Relaxed structures from a DFT study of the reaction O-H* + WCl5 → O-WCl4* + HCl (first ligand exchange) on α-cristobalite SiO2(101) with 4.9 single silanols per nm²

They can include metastable forms and reference structures, such as a clean host or a free molecule. Learned potentials proposed many of the starting structures, and made any amorphous part.

A slab (Cl5H16O64Si32W, net moment 1 μB), relaxed in r2SCAN+rVV10 with the first 40 atoms held:
118
Lattice="12.8567 0 0 -2.0524 12.6918 0 0 0 25" pbc="T T F"
H 7.08 2.814 6
H 3.353 5.987 6
H -0.375 9.16 6
H 8.755 12.333 6
H 1.73 0.184 6.474
H 10.859 3.357 6.474
H 7.132 6.53 6.474
H 3.405 9.703 6.474
O 5.86 1.102 7.332
O 2.133 4.275 7.332
O 11.262 7.448 7.332
O 7.535 10.621 7.332
Si 6.589 2.542 7.355
Si 2.862 5.715 7.355
Si -0.866 8.888 7.355
Si 8.264 12.061 7.355
Si 2.254 0.295 7.843
O 9.267 0.518 7.774
Si 11.383 3.467 7.843
O 5.539 3.691 7.774
Si 7.656 6.64 7.843
O 1.812 6.864 7.774
Si 3.929 9.813 7.843
O 10.941 10.037 7.774
O 0 2.816 7.898
O 9.129 5.989 7.898
O 5.402 9.162 7.898
O 1.675 12.335 7.898
Si 5.232 0.017 8.345
O 2.383 1.84 8.29
Si 1.505 3.19 8.345
O 11.512 5.013 8.29
Si 10.634 6.363 8.345
O 7.785 8.186 8.29
Si 6.907 9.536 8.345
O 4.058 11.358 8.29
O 7.806 2.577 8.414
O 4.078 5.75 8.414
O 0.351 8.923 8.414
O 9.481 12.096 8.414
Si 9.106 1.72 8.846
Si 10.777 11.238 8.848
O 10.408 2.674 8.866
Si 5.379 4.89 8.851
O 6.678 5.849 8.862
Si 1.653 8.062 8.855
O 2.949 9.029 8.863
O -0.772 12.188 8.866
O 5.239 0.658 9.831
O 1.523 3.832 9.82
O 10.661 7.004 9.825
O 6.911 10.204 9.819
O 8.912 1.123 10.337
O 5.211 4.277 10.334
O 1.506 7.468 10.349
O 10.544 10.661 10.336
O 5.553 8.461 11.206
Si 4.605 0.435 11.295
O 0.16 2.154 11.296
Si 0.909 3.589 11.291
O 9.288 5.312 11.269
Si 10.042 6.743 11.29
Si 6.313 9.878 11.277
O 1.79 11.702 11.298
O -0.128 4.776 11.642
O 3.611 1.624 11.703
O 9.012 7.931 11.656
O 5.25 11.03 11.726
Si 9.49 1.321 11.837
Si 11.099 10.835 11.846
Si 5.75 4.481 11.85
Si 2.015 7.668 11.879
O -0.291 10.167 11.948
O 10.949 0.674 12.006
O 7.22 3.846 12.052
O 3.495 7.076 12.118
O 9.61 2.873 12.232
O 5.89 6.048 12.191
O 2.111 9.248 12.219
O -1.58 12.387 12.247
Si 1.218 10.578 12.306
O 5.829 0.432 12.372
Si 12.479 1.066 12.375
O 2.108 3.669 12.365
Si 8.753 4.24 12.367
O 11.222 6.791 12.394
Si 5.054 7.414 12.353
O 7.492 9.937 12.372
Si 5.103 12.291 12.692
O 8.447 0.528 12.815
Si 3.397 2.803 12.814
O 4.719 3.735 12.84
Si -0.323 5.923 12.774
O 0.976 6.884 12.831
Si 8.805 9.084 12.776
O 10.088 10.061 12.838
O 5.33 8.073 13.804
O 1.317 11.199 13.815
O -0.257 1.7 13.857
O 8.916 4.855 13.858
H 9.807 4.844 14.229
O -0.69 5.262 14.211
H 6.23 8.034 14.154
O 8.425 8.454 14.222
O 3.018 2.231 14.265
O 4.827 11.677 14.272
H 0.426 1.342 14.44
H 4.451 10.745 14.445
H -0.139 4.548 14.546
H 9.04 7.857 14.655
H 3.622 1.666 14.769
H 4.19 12.246 14.868
Cl -0.138 9.095 15.408
Cl 3.182 9.53 15.373
W 1.228 10.918 15.66
Cl 4.824 0.196 15.855
Cl -0.597 12.34 15.903
Cl 1.472 10.67 17.905

A slab (Cl5H16O64Si32W, net moment 1 μB), relaxed in r2SCAN+rVV10 with the first 40 atoms held:
118
Lattice="12.8567 0 0 -2.0524 12.6918 0 0 0 25" pbc="T T F"
H 7.08 2.814 6
H 3.353 5.987 6
H -0.375 9.16 6
H 8.755 12.333 6
H 1.73 0.184 6.474
H 10.859 3.357 6.474
H 7.132 6.53 6.474
H 3.405 9.703 6.474
O 5.86 1.102 7.332
O 2.133 4.275 7.332
O 11.262 7.448 7.332
O 7.535 10.621 7.332
Si 6.589 2.542 7.355
Si 2.862 5.715 7.355
Si -0.866 8.888 7.355
Si 8.264 12.061 7.355
Si 2.254 0.295 7.843
O 9.267 0.518 7.774
Si 11.383 3.467 7.843
O 5.539 3.691 7.774
Si 7.656 6.64 7.843
O 1.812 6.864 7.774
Si 3.929 9.813 7.843
O 10.941 10.037 7.774
O 0 2.816 7.898
O 9.129 5.989 7.898
O 5.402 9.162 7.898
O 1.675 12.335 7.898
Si 5.232 0.017 8.345
O 2.383 1.84 8.29
Si 1.505 3.19 8.345
O 11.512 5.013 8.29
Si 10.634 6.363 8.345
O 7.785 8.186 8.29
Si 6.907 9.536 8.345
O 4.058 11.358 8.29
O 7.806 2.577 8.414
O 4.078 5.75 8.414
O 0.351 8.923 8.414
O 9.481 12.096 8.414
Si 9.103 1.719 8.847
Si 10.775 11.237 8.848
O 10.408 2.67 8.867
Si 5.382 4.896 8.852
O 6.682 5.852 8.86
Si 1.651 8.063 8.853
O 2.95 9.025 8.863
O -0.773 12.187 8.866
O 5.231 0.634 9.846
O 1.528 3.796 9.841
O 10.658 7 9.826
O 6.963 10.205 9.808
O 8.877 1.129 10.337
O 1.481 7.466 10.343
O 10.528 10.652 10.329
O 5.224 4.341 10.357
O 5.533 8.453 11.122
Si 6.308 9.864 11.228
Si 4.588 0.416 11.312
O 0.111 2.145 11.311
Si 0.907 3.557 11.313
O 9.312 5.266 11.255
Si 10.037 6.714 11.284
O 1.72 11.712 11.304
O 5.236 11.025 11.601
O 3.633 1.634 11.725
O -0.107 4.77 11.651
O 8.979 7.88 11.653
Si 9.44 1.29 11.846
Si 11.057 10.81 11.849
Si 5.734 4.551 11.884
Si 1.983 7.68 11.871
O 10.902 0.64 11.982
O -0.333 10.144 11.957
O 7.2 3.913 12.102
O 3.469 7.095 12.096
O 2.089 9.261 12.198
O 9.546 2.833 12.282
O 5.871 6.116 12.276
Si 5.014 7.476 12.319
Si 1.172 10.576 12.313
O -1.635 12.362 12.264
O 5.797 0.349 12.406
Si 12.425 1.043 12.369
O 2.076 3.586 12.424
Si 8.752 4.239 12.386
O 11.213 6.774 12.39
O 7.444 9.897 12.367
Si 5.079 12.208 12.662
O 8.411 0.461 12.812
O 4.677 3.818 12.837
Si -0.327 5.917 12.777
O 0.958 6.897 12.837
Si 8.76 9.038 12.766
O 10.03 10.029 12.82
Si 3.427 2.796 12.857
O 5.249 8.295 13.717
O 12.552 1.687 13.848
O 1.277 11.159 13.828
O 8.967 4.898 13.854
H 6.117 8.181 14.132
H 4.81 10.397 14.132
O 4.846 11.381 14.146
H 9.865 4.861 14.212
O -0.698 5.254 14.213
O 8.367 8.399 14.206
O 3.363 2.25 14.355
H 0.041 1.113 14.546
H 8.874 7.654 14.541
H -0.138 4.553 14.558
H 2.792 1.537 14.673
H 4.123 11.768 14.877
Cl -0.588 9.328 15.349
Cl 2.724 9.139 15.504
W 1.126 10.824 15.668
Cl -0.423 12.663 15.786
Cl 2.978 12.451 15.932
Cl 1.073 10.683 17.936

A slab (Cl5H16O64Si32W, net moment 1 μB), relaxed in r2SCAN+rVV10 with the first 40 atoms held:
118
Lattice="12.8567 0 0 -2.0524 12.6918 0 0 0 25" pbc="T T F"
H 7.08 2.814 6
H 3.353 5.987 6
H -0.375 9.16 6
H 8.755 12.333 6
H 1.73 0.184 6.474
H 10.859 3.357 6.474
H 7.132 6.53 6.474
H 3.405 9.703 6.474
O 5.86 1.102 7.332
O 2.133 4.275 7.332
O 11.262 7.448 7.332
O 7.535 10.621 7.332
Si 6.589 2.542 7.355
Si 2.862 5.715 7.355
Si -0.866 8.888 7.355
Si 8.264 12.061 7.355
Si 2.254 0.295 7.843
O 9.267 0.518 7.774
Si 11.383 3.467 7.843
O 5.539 3.691 7.774
Si 7.656 6.64 7.843
O 1.812 6.864 7.774
Si 3.929 9.813 7.843
O 10.941 10.037 7.774
O 0 2.816 7.898
O 9.129 5.989 7.898
O 5.402 9.162 7.898
O 1.675 12.335 7.898
Si 5.232 0.017 8.345
O 2.383 1.84 8.29
Si 1.505 3.19 8.345
O 11.512 5.013 8.29
Si 10.634 6.363 8.345
O 7.785 8.186 8.29
Si 6.907 9.536 8.345
O 4.058 11.358 8.29
O 7.806 2.577 8.414
O 4.078 5.75 8.414
O 0.351 8.923 8.414
O 9.481 12.096 8.414
Si 1.651 8.062 8.849
Si 9.104 1.718 8.854
O 10.407 2.673 8.863
Si 5.379 4.892 8.853
O 6.679 5.85 8.862
O 2.948 9.025 8.865
Si 10.783 11.238 8.853
O -0.772 12.195 8.864
O 5.209 0.666 9.822
O 1.532 3.854 9.812
O 10.638 7.007 9.825
O 6.928 10.187 9.82
O 8.902 1.137 10.349
O 1.466 7.457 10.334
O 5.199 4.314 10.351
O 10.631 10.657 10.355
O 0.051 2.214 11.203
Si 0.842 3.626 11.246
O 5.445 8.562 11.243
Si 4.579 0.491 11.289
O 9.184 5.39 11.29
Si 9.981 6.799 11.283
Si 6.248 9.967 11.261
O 1.767 11.747 11.364
O 3.561 1.686 11.641
O -0.185 4.829 11.567
O 8.99 8.031 11.619
O 5.241 11.193 11.576
Si 9.397 1.366 11.877
Si 5.677 4.554 11.882
Si 1.947 7.663 11.866
Si 11.072 10.922 11.892
O 10.87 0.756 12.103
O 7.137 3.927 12.149
O 3.425 7.083 12.124
O 9.514 2.935 12.222
O 5.818 6.128 12.213
O 2.05 9.246 12.189
O -0.315 10.316 12.208
O -1.651 12.498 12.198
Si 12.408 1.17 12.342
O 5.782 0.541 12.364
O 1.993 3.656 12.38
Si 8.683 4.309 12.399
O 11.158 6.827 12.394
Si 4.966 7.488 12.368
O 7.401 9.987 12.393
Si 1.243 10.612 12.379
Si -0.396 5.932 12.739
Si 5.014 12.319 12.72
Si 3.324 2.827 12.78
O 4.604 3.814 12.84
O 0.904 6.89 12.822
Si 8.742 9.159 12.759
O 10.002 10.171 12.837
O 8.365 0.576 12.85
O -0.238 1.863 13.799
O 5.182 8.148 13.838
O 8.907 4.923 13.884
O 1.626 11.169 13.917
H 2.582 11.392 14.019
O -0.759 5.201 14.145
O 4.532 11.598 14.104
H 0.632 1.751 14.207
O 2.942 2.181 14.212
H 9.816 4.916 14.214
H 6.075 8.089 14.205
O 8.391 8.485 14.195
H -0.34 4.356 14.339
H 4.946 10.779 14.396
H 8.992 7.836 14.569
H 3.535 1.635 14.744
Cl -0.202 8.866 15.244
Cl -0.881 12.056 15.334
W 0.888 10.765 15.989
Cl 2.837 9.575 16.106
Cl 4.13 0.041 16.48
Cl 0.207 10.473 18.107

A slab (Cl5H16O64Si32W, net moment 1 μB), relaxed in r2SCAN+rVV10 with the first 40 atoms held:
118
Lattice="12.8567 0 0 -2.0524 12.6918 0 0 0 25" pbc="T T F"
H 7.08 2.814 6
H 3.353 5.987 6
H -0.375 9.16 6
H 8.755 12.333 6
H 1.73 0.184 6.474
H 10.859 3.357 6.474
H 7.132 6.53 6.474
H 3.405 9.703 6.474
O 5.86 1.102 7.332
O 2.133 4.275 7.332
O 11.262 7.448 7.332
O 7.535 10.621 7.332
Si 6.589 2.542 7.355
Si 2.862 5.715 7.355
Si -0.866 8.888 7.355
Si 8.264 12.061 7.355
Si 2.254 0.294 7.843
O 9.266 0.518 7.774
Si 11.383 3.467 7.843
O 5.539 3.691 7.774
Si 7.656 6.64 7.843
O 1.812 6.864 7.774
Si 3.929 9.813 7.843
O 10.942 10.037 7.774
O 0 2.816 7.898
O 9.129 5.989 7.898
O 5.402 9.162 7.898
O 1.675 12.335 7.898
Si 5.232 0.017 8.345
O 2.383 1.84 8.29
Si 1.505 3.19 8.345
O 11.512 5.013 8.29
Si 10.634 6.363 8.345
O 7.785 8.186 8.29
Si 6.907 9.536 8.345
O 4.058 11.358 8.29
O 7.806 2.577 8.414
O 4.078 5.75 8.414
O 0.351 8.923 8.414
O 9.48 12.096 8.414
Si 10.774 11.236 8.85
Si 9.108 1.721 8.85
O 10.409 2.676 8.865
Si 5.378 4.896 8.86
O 6.683 5.846 8.863
Si 1.647 8.066 8.853
O 2.955 9.016 8.865
O -0.775 12.188 8.865
O 5.249 0.617 9.849
O 1.527 3.817 9.83
O 10.666 7 9.823
O 6.966 10.172 9.823
O 10.522 10.65 10.33
O 8.928 1.149 10.351
O 5.193 4.374 10.381
O 1.424 7.512 10.354
O 0.11 2.113 11.247
O 9.251 5.288 11.225
O 5.522 8.437 11.167
Si 6.302 9.854 11.248
O 1.707 11.645 11.24
Si 4.581 0.346 11.295
Si 0.875 3.541 11.277
Si 10.007 6.722 11.263
O -0.154 4.735 11.627
O 8.964 7.904 11.607
O 5.242 11.033 11.583
O 3.62 1.581 11.673
Si 9.416 1.336 11.884
Si 5.668 4.548 11.924
Si 1.916 7.687 11.886
Si 11.04 10.81 11.854
O 3.403 7.083 12.046
O -0.353 10.151 11.985
O 10.884 0.727 12.131
O 7.148 3.95 12.137
O 9.496 2.887 12.311
Si 4.93 7.482 12.342
O 2.029 9.239 12.331
O -1.663 12.368 12.254
O 5.753 0.277 12.422
Si 12.442 1.069 12.381
O 2.043 3.565 12.393
Si 8.701 4.29 12.385
O 5.758 6.1 12.388
O 11.17 6.749 12.385
O 7.426 9.875 12.403
Si 1.152 10.601 12.358
Si 5.07 12.183 12.694
O 8.352 0.51 12.792
Si 3.366 2.726 12.794
Si -0.378 5.875 12.758
O 0.904 6.859 12.836
Si 8.754 9.016 12.771
O 10.009 10.033 12.826
O 4.636 3.726 12.854
O 5.042 8.348 13.73
O -0.187 1.736 13.847
O 8.929 5.009 13.83
O 1.237 11.36 13.78
H 4.95 10.336 13.992
O 4.98 11.31 14.13
H 0.705 1.658 14.214
O 2.998 2.077 14.232
H 9.824 4.945 14.194
O -0.746 5.183 14.184
O 8.466 8.289 14.188
H 8.729 7.366 14.28
H 5.777 8.188 14.336
H -0.315 4.352 14.409
H 1.701 10.972 14.533
H 3.607 1.438 14.623
Cl 5.772 0.907 15.735
Cl 8.906 0.257 15.882
Cl 3.079 10.372 16.193
W 4.988 11.715 16.298
Cl 6.331 9.834 16.437
Cl 4.817 11.991 18.504

A slab (Cl4H15O64Si32W, net moment 1 μB), relaxed in r2SCAN+rVV10 with the first 40 atoms held:
116
Lattice="12.8567 0 0 -2.0524 12.6918 0 0 0 25" pbc="T T F"
H 7.08 2.814 6
H 3.353 5.987 6
H -0.375 9.16 6
H 8.755 12.333 6
H 1.73 0.184 6.474
H 10.859 3.357 6.474
H 7.132 6.53 6.474
H 3.405 9.703 6.474
O 5.86 1.102 7.332
O 2.133 4.275 7.332
O 11.262 7.448 7.332
O 7.535 10.621 7.332
Si 6.589 2.542 7.355
Si 2.862 5.715 7.355
Si -0.866 8.888 7.355
Si 8.264 12.061 7.355
Si 2.254 0.295 7.843
O 9.267 0.518 7.774
Si 11.383 3.467 7.843
O 5.539 3.691 7.774
Si 7.656 6.64 7.843
O 1.812 6.864 7.774
Si 3.929 9.813 7.843
O 10.941 10.037 7.774
O 0 2.816 7.898
O 9.129 5.989 7.898
O 5.402 9.162 7.898
O 1.675 12.335 7.898
Si 5.232 0.017 8.345
O 2.383 1.84 8.29
Si 1.505 3.19 8.345
O 11.512 5.013 8.29
Si 10.634 6.363 8.345
O 7.785 8.186 8.29
Si 6.907 9.536 8.345
O 4.058 11.358 8.29
O 7.806 2.577 8.414
O 4.078 5.75 8.414
O 0.351 8.923 8.414
O 9.481 12.096 8.414
Si 1.652 8.064 8.848
Si 9.103 1.715 8.862
O 10.406 2.672 8.865
Si 5.378 4.894 8.858
O 6.682 5.847 8.863
O 2.95 9.026 8.862
Si 10.784 11.237 8.856
O -0.776 12.199 8.861
O 5.21 0.683 9.818
O 1.488 3.846 9.814
O 10.629 6.996 9.829
O 6.971 10.207 9.802
O 1.48 7.463 10.336
O 8.901 1.141 10.365
O 5.187 4.358 10.372
O 10.645 10.65 10.358
O 5.458 8.542 11.148
Si 6.25 9.953 11.209
Si 4.525 0.514 11.265
O -0.018 2.255 11.273
Si 0.788 3.661 11.251
O 9.183 5.357 11.295
Si 9.953 6.784 11.276
O 1.608 11.833 11.268
O 5.206 11.154 11.483
O 3.58 1.763 11.626
O -0.203 4.899 11.561
O 8.937 8.005 11.587
Si 9.335 1.337 11.92
Si 5.634 4.603 11.915
Si 1.927 7.754 11.866
Si 11.049 10.921 11.907
O 2.026 9.351 12.098
O 10.817 0.769 12.19
O 7.089 3.979 12.195
O 3.404 7.189 12.175
O -1.712 12.5 12.206
O 9.409 2.901 12.301
O 5.771 6.174 12.272
Si 4.958 7.56 12.347
O -0.342 10.347 12.291
O 5.714 0.434 12.361
Si 12.364 1.178 12.399
O 1.957 3.716 12.361
Si 8.646 4.316 12.429
O 11.111 6.854 12.405
O 7.376 9.992 12.366
Si 1.221 10.71 12.361
Si -0.41 6.002 12.736
Si 8.704 9.135 12.729
Si 4.949 12.222 12.665
O 8.288 0.489 12.845
Si 3.277 2.882 12.772
O 0.859 7.003 12.816
O 9.967 10.14 12.822
O 4.552 3.874 12.869
O 5.258 8.359 13.743
O 1.721 11.318 13.812
O -0.234 1.809 13.871
O 8.898 4.981 13.891
H 4.897 10.348 13.959
O 4.533 11.258 13.975
H 6.147 8.252 14.115
O 8.326 8.435 14.148
H 0.683 1.805 14.186
O 2.836 2.215 14.177
H 9.801 4.93 14.232
O -0.746 5.283 14.154
H -0.21 4.537 14.439
H 8.785 7.63 14.407
H 3.501 1.752 14.716
Cl 2.462 8.898 15.284
W 2.699 11.214 15.396
Cl 5.206 0.837 15.517
Cl 0.983 11.394 16.839
Cl 4.385 10.879 16.902

A slab (Cl4H15O64Si32W, net moment 1 μB), relaxed in r2SCAN+rVV10 with the first 40 atoms held:
116
Lattice="12.8567 0 0 -2.0524 12.6918 0 0 0 25" pbc="T T F"
H 7.08 2.814 6
H 3.353 5.987 6
H -0.375 9.16 6
H 8.755 12.333 6
H 1.73 0.184 6.474
H 10.859 3.357 6.474
H 7.132 6.53 6.474
H 3.405 9.703 6.474
O 5.86 1.102 7.332
O 2.133 4.275 7.332
O 11.262 7.448 7.332
O 7.535 10.621 7.332
Si 6.589 2.542 7.355
Si 2.862 5.715 7.355
Si -0.866 8.888 7.355
Si 8.264 12.061 7.355
Si 2.254 0.295 7.843
O 9.267 0.518 7.774
Si 11.383 3.467 7.843
O 5.539 3.691 7.774
Si 7.656 6.64 7.843
O 1.812 6.864 7.774
Si 3.929 9.813 7.843
O 10.941 10.037 7.774
O 0 2.816 7.898
O 9.129 5.989 7.898
O 5.402 9.162 7.898
O 1.675 12.335 7.898
Si 5.232 0.017 8.345
O 2.383 1.84 8.29
Si 1.505 3.19 8.345
O 11.512 5.013 8.29
Si 10.634 6.363 8.345
O 7.785 8.186 8.29
Si 6.907 9.536 8.345
O 4.058 11.358 8.29
O 7.806 2.577 8.414
O 4.078 5.75 8.414
O 0.351 8.923 8.414
O 9.481 12.096 8.414
Si 9.102 1.717 8.859
O 10.407 2.671 8.864
Si 5.378 4.889 8.851
O 6.678 5.847 8.863
Si 1.654 8.067 8.856
O 2.951 9.027 8.862
Si 10.782 11.24 8.852
O -0.774 12.196 8.863
O 5.239 0.706 9.794
O 1.511 3.819 9.831
O 10.647 6.998 9.827
O 6.907 10.19 9.82
O 5.185 4.277 10.332
O 8.901 1.148 10.364
O 1.487 7.523 10.369
O 10.62 10.671 10.359
Si 4.549 0.487 11.221
O 1.71 11.755 11.203
O -0.003 2.215 11.268
Si 0.825 3.61 11.273
O 9.195 5.349 11.268
Si 9.975 6.77 11.273
O 5.47 8.538 11.259
Si 6.248 9.953 11.272
O 3.524 1.681 11.554
O -0.146 4.859 11.595
O 8.965 7.99 11.594
O 5.215 11.156 11.604
Si 9.362 1.349 11.908
Si 5.657 4.518 11.864
Si 1.956 7.746 11.909
Si 11.064 10.905 11.899
O 7.125 3.907 12.128
O 10.831 0.732 12.155
O 5.781 6.089 12.17
O 3.417 7.138 12.186
O -0.307 10.333 12.197
O 5.732 0.504 12.314
O 9.489 2.913 12.284
O 2.071 9.331 12.255
Si 1.25 10.698 12.337
O -1.683 12.476 12.262
Si 12.368 1.15 12.396
O 1.97 3.597 12.416
Si 8.664 4.299 12.394
O 11.139 6.816 12.396
Si 4.984 7.472 12.393
O 7.429 9.995 12.373
Si 3.32 2.771 12.748
Si 8.736 9.117 12.74
Si 4.957 12.302 12.71
O 4.59 3.766 12.823
Si -0.384 5.974 12.752
O 0.876 6.987 12.841
O 10.017 10.107 12.833
O 8.307 0.554 12.858
O 1.63 11.443 13.791
O -0.273 1.806 13.869
O 8.87 4.98 13.857
O 5.267 8.061 13.864
H 1.087 12.22 13.999
O 3.022 1.99 14.14
O 4.505 11.524 14.095
H 9.754 4.904 14.239
O -0.725 5.26 14.172
H 6.181 8.16 14.162
O 8.378 8.408 14.158
H 0.609 1.735 14.253
H -0.247 4.461 14.413
H 8.777 7.555 14.359
H 3.788 1.814 14.728
Cl 5.605 1.17 15.539
Cl 2.921 9.203 15.505
W 3.313 11.448 15.51
Cl 1.377 11.855 16.68
Cl 4.751 11.311 17.22

A slab (Cl4H15O64Si32W, net moment 1 μB), relaxed in r2SCAN+rVV10 with the first 40 atoms held:
116
Lattice="12.8567 0 0 -2.0524 12.6918 0 0 0 25" pbc="T T F"
H 7.08 2.814 6
H 3.353 5.987 6
H -0.375 9.16 6
H 8.755 12.333 6
H 1.73 0.184 6.474
H 10.859 3.357 6.474
H 7.132 6.53 6.474
H 3.405 9.703 6.474
O 5.86 1.102 7.332
O 2.133 4.275 7.332
O 11.262 7.448 7.332
O 7.535 10.621 7.332
Si 6.589 2.542 7.355
Si 2.862 5.715 7.355
Si -0.866 8.888 7.355
Si 8.264 12.061 7.355
Si 2.254 0.295 7.843
O 9.267 0.518 7.774
Si 11.383 3.467 7.843
O 5.539 3.691 7.774
Si 7.656 6.64 7.843
O 1.812 6.864 7.774
Si 3.929 9.813 7.843
O 10.941 10.037 7.774
O 0 2.816 7.898
O 9.129 5.989 7.898
O 5.402 9.162 7.898
O 1.675 12.335 7.898
Si 5.232 0.017 8.345
O 2.383 1.84 8.29
Si 1.505 3.19 8.345
O 11.512 5.013 8.29
Si 10.634 6.363 8.345
O 7.785 8.186 8.29
Si 6.907 9.536 8.345
O 4.058 11.358 8.29
O 7.806 2.577 8.414
O 4.078 5.75 8.414
O 0.351 8.923 8.414
O 9.481 12.096 8.414
Si 9.097 1.717 8.853
O 10.405 2.667 8.864
Si 5.377 4.891 8.859
O 6.68 5.846 8.864
Si 1.651 8.07 8.859
O 2.956 9.02 8.863
Si 10.784 11.239 8.859
O -0.775 12.2 8.86
O 5.279 0.669 9.806
O 1.529 3.818 9.833
O 10.631 6.987 9.834
O 6.944 10.173 9.82
O 8.827 1.147 10.338
O 5.176 4.338 10.368
O 1.452 7.564 10.384
O 10.654 10.676 10.373
Si 4.56 0.45 11.216
O -0.103 2.284 11.212
O 5.457 8.521 11.23
Si 6.236 9.944 11.243
O 1.674 11.749 11.213
Si 0.807 3.621 11.259
O 9.147 5.373 11.292
Si 9.952 6.781 11.282
O 3.55 1.682 11.458
O 5.209 11.16 11.513
O -0.11 4.907 11.569
O 8.968 8.023 11.602
Si 9.293 1.343 11.876
Si 5.604 4.543 11.921
Si 1.887 7.798 11.93
Si 11.03 10.977 11.926
O 10.763 0.715 12.05
O 7.077 3.958 12.195
O 3.357 7.202 12.196
O -1.753 12.562 12.212
O 5.703 0.443 12.35
Si 12.27 1.211 12.331
O 9.425 2.908 12.253
O 5.682 6.107 12.314
O 1.989 9.369 12.327
O -0.353 10.443 12.334
O 1.94 3.524 12.42
Si 8.634 4.308 12.416
O 11.112 6.805 12.411
Si 4.919 7.523 12.399
O 7.373 9.983 12.391
Si 1.21 10.774 12.422
Si 3.3 2.702 12.681
Si 8.714 9.148 12.746
Si 4.949 12.238 12.699
O 8.268 0.539 12.841
O 4.533 3.729 12.837
Si -0.401 5.971 12.757
O 9.958 10.179 12.834
O 0.827 7.02 12.869
O 12.439 1.964 13.761
O 5.179 8.257 13.834
O 1.686 11.547 13.828
O 8.889 4.952 13.886
O 3.074 1.746 13.999
H 2.638 11.372 14.025
O 4.529 11.391 14.033
O -0.72 5.187 14.143
H 4.88 10.495 14.133
H 9.791 4.896 14.227
H 6.078 8.193 14.189
O 8.363 8.438 14.166
H -0.369 4.295 14.252
H 8.833 7.636 14.413
H -0.059 1.424 14.485
Cl -0.936 12.467 15.356
W 3.32 0.612 15.451
Cl 5.539 1.311 15.511
Cl 1.837 11.533 16.775
Cl 2.768 2.054 17.081

A slab (Cl4H15O64Si32W, net moment 1 μB), relaxed in r2SCAN+rVV10 with the first 40 atoms held:
116
Lattice="12.8567 0 0 -2.0524 12.6918 0 0 0 25" pbc="T T F"
H 7.08 2.814 6
H 3.353 5.987 6
H -0.375 9.16 6
H 8.755 12.333 6
H 1.73 0.184 6.474
H 10.859 3.357 6.474
H 7.132 6.53 6.474
H 3.405 9.703 6.474
O 5.86 1.102 7.332
O 2.133 4.275 7.332
O 11.262 7.448 7.332
O 7.535 10.621 7.332
Si 6.589 2.542 7.355
Si 2.862 5.715 7.355
Si -0.866 8.888 7.355
Si 8.264 12.061 7.355
Si 2.254 0.294 7.843
O 9.266 0.518 7.774
Si 11.383 3.467 7.843
O 5.539 3.691 7.774
Si 7.656 6.64 7.843
O 1.812 6.864 7.774
Si 3.929 9.813 7.843
O 10.942 10.037 7.774
O 0 2.816 7.898
O 9.129 5.989 7.898
O 5.402 9.162 7.898
O 1.675 12.335 7.898
Si 5.232 0.017 8.345
O 2.383 1.84 8.29
Si 1.505 3.19 8.345
O 11.512 5.013 8.29
Si 10.634 6.363 8.345
O 7.785 8.186 8.29
Si 6.907 9.536 8.345
O 4.058 11.358 8.29
O 7.806 2.577 8.414
O 4.078 5.75 8.414
O 0.351 8.923 8.414
O 9.48 12.096 8.414
Si 1.648 8.063 8.847
Si 10.776 11.239 8.846
Si 9.109 1.72 8.852
O 10.409 2.677 8.862
Si 5.378 4.891 8.855
O 6.679 5.848 8.863
O 2.949 9.022 8.868
O -0.77 12.186 8.867
O 5.248 0.639 9.839
O 1.526 3.837 9.82
O 10.673 7.02 9.816
O 6.924 10.157 9.834
O 1.429 7.476 10.336
O 10.542 10.666 10.336
O 8.948 1.147 10.352
O 5.201 4.31 10.353
O 9.241 5.333 11.21
Si 4.644 0.419 11.316
O 0.168 2.116 11.256
Si 0.892 3.564 11.273
Si 10.015 6.754 11.259
O 5.502 8.528 11.328
Si 6.301 9.935 11.305
O 1.807 11.681 11.315
O -0.16 4.734 11.634
O 8.99 7.945 11.615
O 5.312 11.163 11.644
O 3.612 1.602 11.685
Si 9.46 1.367 11.876
Si 5.713 4.524 11.878
Si 1.957 7.62 11.857
Si 11.065 10.832 11.853
O 3.43 7.004 12.014
O -0.31 10.176 11.964
O 10.929 0.738 12.108
O 7.187 3.906 12.095
O 9.589 2.935 12.241
O 5.828 6.088 12.249
O 2.074 9.194 12.258
Si 1.214 10.539 12.265
O -1.612 12.38 12.275
O 5.812 0.425 12.427
Si 12.477 1.082 12.385
O 2.075 3.625 12.37
Si 8.729 4.295 12.351
O 11.185 6.766 12.377
Si 4.943 7.435 12.39
O 7.483 9.946 12.405
O 8.406 0.621 12.839
Si 3.385 2.777 12.788
O 4.682 3.738 12.848
Si -0.375 5.884 12.758
O 0.926 6.845 12.827
Si 8.782 9.058 12.776
O 10.065 10.047 12.838
Si 5.107 12.282 12.796
O 8.932 4.992 13.811
O 1.322 11.166 13.814
O -0.165 1.742 13.856
O 4.947 8.012 13.897
H 0.736 1.724 14.207
O 2.978 2.162 14.232
H 9.824 4.937 14.179
O -0.75 5.216 14.192
H 5.735 8.437 14.248
O 8.49 8.352 14.203
O 4.941 11.511 14.202
H 8.707 7.419 14.299
H -0.275 4.425 14.463
H 3.616 1.673 14.771
H 4.465 11.942 14.922
Cl -0.415 9.281 15.339
W 1.068 11.014 15.588
Cl 4.643 0.107 16.028
Cl -0.539 12.264 16.542
Cl 2.374 9.718 16.871
